Relaxed surfaces of ScMg2Rh3 (P-3m1)

Miller indices refer to the conventional cell with roughly a = 4.5 Å, c = 5.5 Å. A slab's termination, or an adsorbate's site, needn't be the most stable one. Unless it was free, the lattice is the bulk crystal's, which may come from another functional.

A (11-20) slab (8 Mg, 12 Rh and 4 Sc atoms), relaxed in RPBE:
24
Lattice="5.4968 0 0 0 7.8091 0 0 0 21.6629" pbc="T T F"
Mg 3.624 2.615 7.369
Mg 1.873 5.194 7.369
Sc 0 0 7.487
Rh 2.748 0 7.572
Rh 0.874 2.586 7.574
Rh 4.623 5.223 7.574
Mg 1.857 1.308 9.741
Rh 4.573 1.296 9.665
Sc 0 3.905 9.721
Rh 2.748 3.905 9.675
Rh 0.924 6.513 9.665
Mg 3.64 6.501 9.741
Sc 0 0 11.942
Mg 3.64 2.597 11.922
Mg 1.857 5.212 11.922
Rh 2.748 0 11.988
Rh 0.924 2.609 11.998
Rh 4.573 5.2 11.998
Rh 4.623 1.319 14.088
Rh 2.748 3.905 14.091
Rh 0.874 6.49 14.088
Sc 0 3.905 14.176
Mg 1.873 1.29 14.294
Mg 3.624 6.519 14.294

A (11-20) slab with CO added as an adsorbate (1 C, 8 Mg, 1 O, 12 Rh and 4 Sc atoms), relaxed in RPBE with the first 12 atoms held:
26
Lattice="5.4968 0 0 0 7.8091 0 0 0 21.6629" pbc="T T F"
Mg 3.624 2.615 6.119
Mg 1.873 5.194 6.119
Sc 0 0 6.237
Rh 2.748 0 6.322
Rh 0.874 2.586 6.324
Rh 4.623 5.223 6.324
Rh 4.573 1.296 8.415
Rh 2.748 3.905 8.425
Rh 0.924 6.513 8.415
Mg 1.857 1.308 8.491
Sc 0 3.905 8.471
Mg 3.64 6.501 8.491
Sc 0.002 0.001 10.677
Rh 2.751 0.001 10.734
Mg 3.651 2.591 10.675
Mg 1.849 5.222 10.675
Rh 0.941 2.641 10.769
Rh 4.559 5.171 10.771
Rh 4.647 1.274 12.818
Rh 0.855 6.538 12.819
Sc 0.004 3.907 12.95
Mg 1.895 1.307 13.03
Rh 2.752 3.906 13.023
Mg 3.607 6.507 13.032
C 2.736 3.9 14.882
O 2.727 3.896 16.053

A (11-20) slab with CO added as an adsorbate (1 C, 8 Mg, 1 O, 12 Rh and 4 Sc atoms), relaxed in RPBE with the first 12 atoms held:
26
Lattice="5.4968 0 0 0 7.8091 0 0 0 21.6629" pbc="T T F"
Mg 3.624 2.615 6.119
Mg 1.873 5.194 6.119
Sc 0 0 6.237
Rh 2.748 0 6.322
Rh 0.874 2.586 6.324
Rh 4.623 5.223 6.324
Rh 4.573 1.296 8.415
Rh 2.748 3.905 8.425
Rh 0.924 6.513 8.415
Mg 1.857 1.308 8.491
Sc 0 3.905 8.471
Mg 3.64 6.501 8.491
Mg 3.643 2.594 10.667
Mg 1.854 5.214 10.667
Sc 0 7.808 10.676
Rh 2.748 7.808 10.738
Rh 0.912 2.61 10.762
Rh 4.584 5.198 10.762
Rh 2.749 3.904 12.822
Sc 0 3.905 12.931
Rh 4.706 1.2 12.959
Mg 1.963 1.327 13.027
Mg 3.536 6.482 13.028
Rh 0.793 6.608 12.959
C 0.003 0.002 14.378
O 0.009 0.004 15.574

A (11-20) slab with CO added as an adsorbate (1 C, 8 Mg, 1 O, 12 Rh and 4 Sc atoms), relaxed in RPBE with the first 12 atoms held:
26
Lattice="5.4968 0 0 0 7.8091 0 0 0 21.6629" pbc="T T F"
Mg 3.624 2.615 6.119
Mg 1.873 5.194 6.119
Sc 0 0 6.237
Rh 2.748 0 6.322
Rh 0.874 2.586 6.324
Rh 4.623 5.223 6.324
Rh 4.573 1.296 8.415
Rh 2.748 3.905 8.425
Rh 0.924 6.513 8.415
Mg 1.857 1.308 8.491
Sc 0 3.905 8.471
Mg 3.64 6.501 8.491
Rh 2.753 0 10.748
Mg 3.647 2.588 10.679
Mg 1.873 5.216 10.658
Sc 5.493 7.787 10.65
Rh 0.919 2.617 10.767
Rh 4.579 5.199 10.762
Rh 0.868 6.523 12.812
Rh 2.859 3.816 12.929
Sc 0.145 3.994 12.94
Mg 1.757 1.263 13.038
Rh 4.485 1.426 12.992
Mg 3.619 6.524 13.058
C 3.693 2.706 14.381
O 3.718 2.644 15.576

A (11-20) slab (10 Mg, 15 Rh and 5 Sc atoms), relaxed in r2SCAN:
30
Lattice="5.3961 0 0 0 7.6727 0 0 0 23.7597" pbc="T T F"
Mg 3.554 2.568 7.376
Mg 1.842 5.105 7.376
Sc 0 0 7.488
Rh 2.698 0 7.588
Rh 0.858 2.54 7.57
Rh 4.538 5.133 7.57
Rh 4.479 1.274 9.65
Rh 2.698 3.836 9.646
Rh 0.917 6.399 9.65
Mg 1.82 1.29 9.697
Sc 0 3.836 9.667
Mg 3.576 6.383 9.697
Sc 0 0 11.88
Rh 2.698 0 11.88
Rh 0.898 2.56 11.88
Mg 3.563 2.561 11.88
Mg 1.833 5.111 11.88
Rh 4.499 5.113 11.88
Mg 1.82 1.29 14.063
Rh 4.479 1.274 14.11
Sc 0 3.836 14.093
Rh 2.698 3.836 14.113
Rh 0.917 6.399 14.11
Mg 3.576 6.383 14.063
Rh 2.698 0 16.172
Rh 0.858 2.54 16.189
Rh 4.538 5.133 16.189
Sc 0 0 16.272
Mg 3.554 2.568 16.384
Mg 1.842 5.105 16.384

A (10-12) slab (10 Mg, 15 Rh and 5 Sc atoms), relaxed in r2SCAN:
30
Lattice="4.4298 0 0 0 9.3802 0 0 0 23.7745" pbc="T T F"
Mg 0 6.253 7.436
Mg 0 9.309 7.368
Sc 0 3.096 7.501
Rh 2.215 1.523 7.58
Rh 2.215 4.636 7.593
Rh 2.215 7.796 7.609
Rh 0 1.544 9.653
Mg 2.215 3.104 9.735
Rh 0 4.641 9.658
Mg 2.215 6.194 9.686
Rh 0 7.774 9.67
Sc 2.215 9.335 9.687
Rh 2.215 1.518 11.887
Mg 0 3.062 11.863
Rh 2.215 4.646 11.884
Sc 0 6.208 11.887
Rh 2.215 7.771 11.891
Mg 0 9.355 11.911
Mg 2.215 9.313 14.039
Rh 0 1.492 14.122
Sc 2.215 3.081 14.088
Rh 0 4.643 14.105
Mg 2.215 6.222 14.089
Rh 0 7.775 14.116
Rh 2.215 1.513 16.195
Rh 2.215 4.621 16.165
Rh 2.215 7.781 16.182
Mg 0 6.164 16.338
Sc 0 9.321 16.274
Mg 0 3.108 16.406

A (10-10) slab (8 Mg, 12 Rh and 4 Sc atoms), relaxed in r2SCAN:
24
Lattice="4.4298 0 0 0 5.3961 0 0 0 28.9666" pbc="T T F"
Mg 0 3.5 7.441
Rh 0 0.814 7.655
Sc 2.215 0.051 8.722
Rh 2.215 2.715 8.737
Rh 0 4.472 9.99
Mg 0 1.827 10.05
Rh 2.215 0.887 11.301
Mg 2.215 3.564 11.28
Rh 0 2.679 12.574
Sc 0 5.371 12.562
Mg 2.215 1.826 13.845
Rh 2.215 4.489 13.849
Rh 0 0.907 15.118
Mg 0 3.57 15.121
Sc 2.215 0.025 16.404
Rh 2.215 2.717 16.393
Mg 0 1.832 17.686
Rh 0 4.509 17.666
Mg 2.215 3.569 18.916
Rh 2.215 0.924 18.976
Rh 0 2.681 20.23
Sc 0 5.345 20.245
Rh 2.215 4.582 21.312
Mg 2.215 1.896 21.526

A (0001) slab (12 Mg, 18 Rh and 6 Sc atoms), relaxed in r2SCAN:
36
Lattice="4.4298 0 0 0 7.6727 0 0 0 31.0882" pbc="T T F"
Rh 0 0.014 7.774
Mg 2.215 1.357 8.254
Mg 0 5.069 8.293
Rh 2.215 6.428 9.199
Rh 0 2.521 9.259
Sc 2.215 3.861 10.145
Sc 0 7.655 10.208
Rh 0 5.091 11.007
Rh 2.215 1.305 11.06
Mg 0 2.563 11.978
Mg 2.215 6.388 11.966
Rh 2.215 3.831 12.823
Rh 0 0.003 12.872
Mg 2.215 1.28 13.718
Mg 0 5.113 13.699
Rh 0 2.558 14.643
Rh 2.215 6.392 14.639
Sc 2.215 3.841 15.536
Sc 0 7.668 15.553
Rh 2.215 1.278 16.445
Rh 0 5.117 16.449
Mg 0 2.556 17.37
Mg 2.215 6.396 17.389
Rh 2.215 3.834 18.216
Rh 0 0.006 18.265
Mg 2.215 1.273 19.11
Mg 0 5.121 19.122
Rh 0 2.531 20.028
Rh 2.215 6.418 20.081
Sc 2.215 3.854 20.88
Sc 0 7.648 20.943
Rh 2.215 1.315 21.83
Rh 0 5.081 21.889
Mg 0 2.479 22.834
Mg 2.215 6.44 22.795
Rh 2.215 3.822 23.314

A (10-13) slab (28 Mg, 42 Rh and 14 Sc atoms), relaxed in r2SCAN:
84
Lattice="8.8597 0 0 2.2149 12.7113 0 0 0 26.3" pbc="T T F"
Rh 8.842 1.395 7.72
Mg 2.316 2.609 7.697
Mg 6.52 2.611 7.692
Rh 8.845 4.125 8.123
Rh 4.422 4.244 8.152
Sc 2.17 5.75 8.29
Sc 6.675 5.747 8.29
Rh 8.857 7.252 8.644
Rh 4.424 7.258 8.65
Mg 2.218 8.872 8.761
Mg 6.636 8.871 8.755
Rh 4.438 10.369 9.183
Rh 8.847 10.357 9.192
Mg 2.211 11.901 9.223
Mg 6.646 11.958 9.172
Rh 2.197 0.73 9.6
Rh 6.659 0.739 9.607
Sc 4.429 2.292 9.955
Sc 8.855 2.297 10.004
Rh 2.224 3.848 10.157
Rh 6.627 3.852 10.164
Mg 4.426 5.393 10.516
Mg 8.856 5.374 10.501
Rh 2.21 6.907 10.685
Rh 6.643 6.905 10.686
Mg 4.429 8.431 10.967
Mg 8.856 8.426 10.97
Rh 2.211 9.98 11.226
Rh 6.645 9.983 11.213
Sc 4.434 11.508 11.476
Sc 8.854 11.51 11.477
Rh 4.434 0.34 11.75
Rh 8.854 0.333 11.823
Mg 2.222 1.902 12.082
Mg 6.636 1.911 12.11
Rh 4.428 3.444 12.353
Rh 8.859 3.448 12.391
Mg 2.214 4.978 12.586
Mg 6.643 4.967 12.598
Rh 4.431 6.522 12.892
Rh 8.857 6.52 12.887
Sc 2.215 8.055 13.15
Sc 6.645 8.055 13.15
Rh 4.433 9.59 13.413
Rh 8.858 9.588 13.408
Mg 2.216 11.131 13.714
Mg 6.646 11.143 13.702
Rh 4.43 12.662 13.909
Rh 8.862 12.666 13.947
Mg 4.438 1.488 14.19
Mg 8.852 1.497 14.218
Rh 2.22 3.066 14.477
Rh 6.64 3.059 14.55
Sc 4.435 4.6 14.823
Sc 8.856 4.602 14.824
Rh 2.219 6.13 15.074
Rh 6.644 6.127 15.087
Mg 4.433 7.684 15.33
Mg 8.86 7.679 15.333
Rh 2.22 9.202 15.615
Rh 6.646 9.204 15.614
Mg 4.434 10.735 15.799
Mg 8.863 10.716 15.784
Rh 2.206 12.262 16.143
Rh 6.662 12.257 16.136
Sc 2.219 1.102 16.296
Sc 6.646 1.107 16.345
Rh 4.416 2.659 16.693
Rh 8.878 2.668 16.7
Mg 2.219 4.208 17.077
Mg 6.644 4.152 17.128
Rh 8.852 5.741 17.117
Rh 4.442 5.753 17.108
Mg 2.212 7.238 17.539
Mg 6.653 7.239 17.545
Rh 8.865 8.852 17.65
Rh 4.433 8.857 17.656
Sc 2.259 10.36 18.01
Sc 6.615 10.363 18.01
Rh 8.867 11.865 18.148
Rh 4.445 11.985 18.178
Mg 4.555 0.787 18.608
Mg 8.758 0.789 18.603
Rh 2.233 2.004 18.58
